Relaxed structures: Fm-3m ZrC(100) on Fm-3m TiN(100)

4 cells of ZrC(100) on 5 of TiN(100), with [01-1] along [01-3]; the film is strained by +0.6% and +0.6% in the plane and −0.1% along its normal. The learned potential PET-MAD placed the film on the substrate, for up to three pairs of terminations. DFT then relaxed up to 6 Å on each side of the interface, with the rest of the substrate held and the rest of the film rigid, and the same atoms of each slab alone.

The interface (20 C, 30 N, 30 Ti and 20 Zr atoms), relaxed in r2SCAN+rVV10:
100
Lattice="2.9929 5.9858 0 -5.9858 2.9929 0 0 0 35.84" pbc="T T F"
N -5.984 2.993 6.639
N -2.991 2.993 6.639
N 0.001 2.993 6.639
N -2.991 5.985 6.639
N 0.001 5.985 6.639
Ti -1.496 1.494 6.822
Ti -4.489 4.487 6.822
Ti -1.496 4.487 6.822
Ti 1.497 4.487 6.822
Ti -1.496 7.48 6.822
N -1.497 1.495 8.802
Ti -2.995 2.991 8.822
Ti -0.002 2.991 8.822
N -4.49 4.488 8.802
N -1.497 4.488 8.802
N 1.496 4.488 8.802
Ti -2.995 5.984 8.822
Ti -0.002 5.984 8.822
Ti 2.991 5.984 8.822
N -1.497 7.481 8.802
Ti -1.499 1.496 10.903
N -2.993 2.992 10.932
N 0 2.992 10.932
Ti -4.492 4.489 10.903
Ti -1.499 4.489 10.903
Ti 1.494 4.489 10.903
N -2.993 5.984 10.932
N 0 5.985 10.932
N 2.992 5.984 10.932
Ti -1.499 7.482 10.903
N -1.502 1.499 13.014
Ti -2.996 2.991 13.014
N -4.492 4.484 13.018
N -1.505 4.486 13.016
N 1.493 4.487 12.992
N -1.496 7.482 13.016
Ti 0.001 0.003 13.057
Ti -0.009 2.987 13.055
Ti -2.993 5.979 13.059
Ti -0.009 5.988 13.054
Ti -1.548 1.515 15.14
Ti -1.527 4.439 15.142
Ti -4.449 4.468 15.147
Ti 1.499 4.485 15.102
N -0.018 5.974 15.148
Ti -1.488 7.526 15.145
N -0.014 0.013 15.157
N -3.002 2.989 15.165
N 0.003 2.978 15.152
N -2.984 5.99 15.159
N 1.494 4.492 17.113
Ti -0.042 5.922 17.145
Ti -0.063 0.059 17.173
Ti 0.043 2.965 17.156
Ti -2.946 6.023 17.181
N -1.572 1.461 17.269
N -1.469 4.417 17.284
N -4.438 4.525 17.299
N -1.542 7.535 17.282
Ti -3.023 2.967 17.634
C -3.068 2.937 19.729
C -0.086 1.412 19.872
C 1.391 4.428 19.925
Zr -3.932 5.163 19.945
C -1.605 5.933 19.872
Zr -0.856 3.787 19.959
Zr 0.752 6.694 19.974
Zr -2.319 8.082 19.962
Zr -0.09 1.437 22.243
Zr -3.086 2.937 22.244
C -0.856 3.691 22.194
C -3.844 5.166 22.195
Zr -1.596 5.927 22.243
C 0.661 6.689 22.194
C -2.326 8.165 22.195
Zr 1.401 4.426 22.256
C -0.095 1.437 24.568
C -3.087 2.934 24.568
Zr -0.843 3.682 24.568
C 1.402 4.43 24.568
Zr -3.836 5.178 24.568
C -1.591 5.927 24.568
Zr 0.654 6.675 24.568
Zr -2.339 8.171 24.568
Zr -0.096 1.439 26.884
Zr -3.089 2.935 26.884
C -0.846 3.682 26.92
Zr 1.4 4.432 26.884
C -3.839 5.178 26.92
Zr -1.593 5.928 26.884
C 0.65 6.675 26.92
C -2.343 8.171 26.92
C -0.096 1.437 29.242
C -3.089 2.933 29.242
Zr -0.847 3.682 29.169
C 1.401 4.43 29.242
Zr -3.84 5.178 29.169
C -1.592 5.926 29.242
Zr 0.65 6.675 29.169
Zr -2.343 8.171 29.169

The strained slab of Fm-3m ZrC(100) alone (20 C and 20 Zr atoms), relaxed in r2SCAN+rVV10:
40
Lattice="2.9929 5.9858 0 -5.9858 2.9929 0 0 0 22.4" pbc="T T F"
C -0.124 1.413 6.53
C -3.117 2.91 6.53
C 1.373 4.406 6.53
C -1.62 5.903 6.53
Zr -0.873 3.658 6.592
Zr -3.866 5.154 6.592
Zr 0.623 6.651 6.592
Zr -2.37 8.147 6.592
C -0.873 3.658 8.836
C -3.865 5.155 8.836
C 0.624 6.651 8.836
C -2.369 8.148 8.836
Zr -0.124 1.414 8.868
Zr -3.117 2.91 8.868
Zr 1.372 4.407 8.868
Zr -1.621 5.903 8.868
C -0.124 1.414 11.201
C -3.117 2.91 11.201
Zr -0.872 3.659 11.201
C 1.373 4.407 11.201
Zr -3.865 5.155 11.201
C -1.62 5.903 11.201
Zr 0.624 6.651 11.201
Zr -2.369 8.148 11.201
Zr -0.126 1.415 13.517
Zr -3.118 2.912 13.517
Zr 1.371 4.408 13.517
Zr -1.622 5.905 13.517
C -0.876 3.658 13.554
C -3.868 5.155 13.554
C 0.621 6.651 13.554
C -2.372 8.148 13.554
Zr -0.876 3.658 15.802
Zr -3.869 5.155 15.802
Zr 0.62 6.651 15.802
Zr -2.372 8.148 15.802
C -0.125 1.413 15.875
C -3.118 2.91 15.875
C 1.371 4.406 15.875
C -1.622 5.902 15.875
